Relaxed structures from a DFT study of CH3N adsorbed on Al-terminated Al3Ti(110)

They can include metastable forms and reference structures, such as a clean host or a free molecule. Learned potentials proposed many of the starting structures, and made any amorphous part.

A slab (Al66CH3NTi18), relaxed in rev-vdW-DF2 with the first 48 atoms held:
89
Lattice="10.842 0 0 -2.7105 12.9145 0 0 0 25" pbc="T T F"
Al 1.355 2.152 6
Al 4.066 2.152 6
Al 6.776 2.152 6
Al 9.487 2.152 6
Al -1.355 6.457 6
Al 1.355 6.457 6
Al 4.066 6.457 6
Al 6.776 6.457 6
Al -1.355 10.762 6
Al 1.355 10.762 6
Al 4.066 10.762 6
Al 6.776 10.762 6
Al 0 0 7.355
Ti 2.711 0 7.355
Al 5.421 0 7.355
Ti 8.132 0 7.355
Ti 0 4.305 7.355
Al 2.71 4.305 7.355
Ti 5.421 4.305 7.355
Al 8.132 4.305 7.355
Al 0 8.61 7.355
Ti 2.711 8.61 7.355
Al 5.421 8.61 7.355
Ti 8.131 8.61 7.355
Al 1.355 2.152 8.71
Al 4.066 2.152 8.71
Al 6.776 2.152 8.71
Al 9.487 2.152 8.71
Al -1.355 6.457 8.71
Al 1.355 6.457 8.71
Al 4.066 6.457 8.71
Al 6.776 6.457 8.71
Al -1.355 10.762 8.71
Al 1.355 10.762 8.71
Al 4.066 10.762 8.71
Al 6.776 10.762 8.71
Ti 0 0 10.066
Al 2.711 0 10.066
Ti 5.421 0 10.066
Al 8.132 0 10.066
Al 0 4.305 10.066
Ti 2.71 4.305 10.066
Al 5.421 4.305 10.066
Ti 8.132 4.305 10.066
Ti 0 8.61 10.066
Al 2.711 8.61 10.066
Ti 5.421 8.61 10.066
Al 8.131 8.61 10.066
Al 1.363 2.146 11.432
Al 4.058 2.145 11.432
Al 6.774 2.153 11.406
Al 9.489 2.154 11.407
Al -1.354 6.461 11.406
Al 1.353 6.458 11.407
Al 4.067 6.455 11.406
Al 6.776 6.458 11.406
Al -1.354 10.759 11.408
Al 1.354 10.758 11.407
Al 4.062 10.768 11.41
Al 6.78 10.768 11.41
Ti -0.006 4.309 12.779
Ti 5.426 4.31 12.778
Ti 2.711 8.601 12.791
Ti 8.13 8.614 12.782
Ti 5.422 12.903 12.762
Ti 2.71 0.069 12.908
Al 2.71 4.331 12.883
Al 2.734 12.903 12.922
Al 8.108 12.903 12.919
Al 8.132 4.308 12.966
Al -0.002 8.613 12.961
Al 5.423 8.602 12.965
Al 6.816 2.123 14.062
Al 9.447 2.124 14.062
Al 1.228 2.264 14.101
Al 4.194 2.264 14.102
Al 1.346 6.462 14.067
Al 4.073 6.458 14.065
Al 6.78 6.457 14.061
Al 9.483 6.461 14.061
Al 4.067 10.744 14.067
Al 6.772 10.745 14.067
Al -1.361 10.756 14.061
Al 1.362 10.756 14.061
N 2.711 1.332 14.767
C 2.711 0.732 16.115
H 1.822 0.094 16.262
H 3.599 0.092 16.261
H 2.712 1.507 16.902

A slab (Al66CH3NTi18), relaxed in rev-vdW-DF2 with the first 48 atoms held:
89
Lattice="10.842 0 0 -2.7105 12.9145 0 0 0 25" pbc="T T F"
Al 1.355 2.152 6
Al 4.066 2.152 6
Al 6.776 2.152 6
Al 9.487 2.152 6
Al -1.355 6.457 6
Al 1.355 6.457 6
Al 4.066 6.457 6
Al 6.776 6.457 6
Al -1.355 10.762 6
Al 1.355 10.762 6
Al 4.066 10.762 6
Al 6.776 10.762 6
Al 0 0 7.355
Ti 2.711 0 7.355
Al 5.421 0 7.355
Ti 8.132 0 7.355
Ti 0 4.305 7.355
Al 2.71 4.305 7.355
Ti 5.421 4.305 7.355
Al 8.132 4.305 7.355
Al 0 8.61 7.355
Ti 2.711 8.61 7.355
Al 5.421 8.61 7.355
Ti 8.131 8.61 7.355
Al 1.355 2.152 8.71
Al 4.066 2.152 8.71
Al 6.776 2.152 8.71
Al 9.487 2.152 8.71
Al -1.355 6.457 8.71
Al 1.355 6.457 8.71
Al 4.066 6.457 8.71
Al 6.776 6.457 8.71
Al -1.355 10.762 8.71
Al 1.355 10.762 8.71
Al 4.066 10.762 8.71
Al 6.776 10.762 8.71
Ti 0 0 10.066
Al 2.711 0 10.066
Ti 5.421 0 10.066
Al 8.132 0 10.066
Al 0 4.305 10.066
Ti 2.71 4.305 10.066
Al 5.421 4.305 10.066
Ti 8.132 4.305 10.066
Ti 0 8.61 10.066
Al 2.711 8.61 10.066
Ti 5.421 8.61 10.066
Al 8.131 8.61 10.066
Al 1.347 2.139 11.449
Al 9.494 2.14 11.448
Al 4.064 2.155 11.404
Al 6.78 2.157 11.403
Al -1.356 6.467 11.4
Al 1.354 6.468 11.404
Al 4.073 6.471 11.411
Al 6.772 6.469 11.406
Al -1.353 10.762 11.396
Al 1.354 10.756 11.402
Al 4.066 10.756 11.403
Al 6.774 10.762 11.398
Ti -0.001 4.375 12.721
Ti 0.031 12.894 12.739
Ti 5.389 12.897 12.738
Ti 5.42 4.314 12.78
Ti 2.713 8.616 12.78
Ti 8.13 8.63 12.773
Al 2.718 4.379 12.949
Al 8.124 4.377 12.947
Al -0.001 8.629 12.951
Al 5.423 8.619 12.958
Al 2.711 12.902 12.955
Al -0.001 0.103 13.212
Al 6.748 2.147 14.05
Al -1.359 10.792 14.041
Al 6.775 10.789 14.039
Al 4.092 2.147 14.05
Al 1.471 2.259 14.106
Al 9.37 2.26 14.107
Al -1.356 6.492 14.059
Al 1.356 6.485 14.065
Al 4.074 6.484 14.073
Al 6.768 6.489 14.068
Al 1.36 10.767 14.054
Al 4.067 10.764 14.053
N 0 1.461 14.934
C -0.002 0.741 16.212
H 0.892 0.098 16.311
H 9.948 0.095 16.307
H -0.005 1.448 17.058
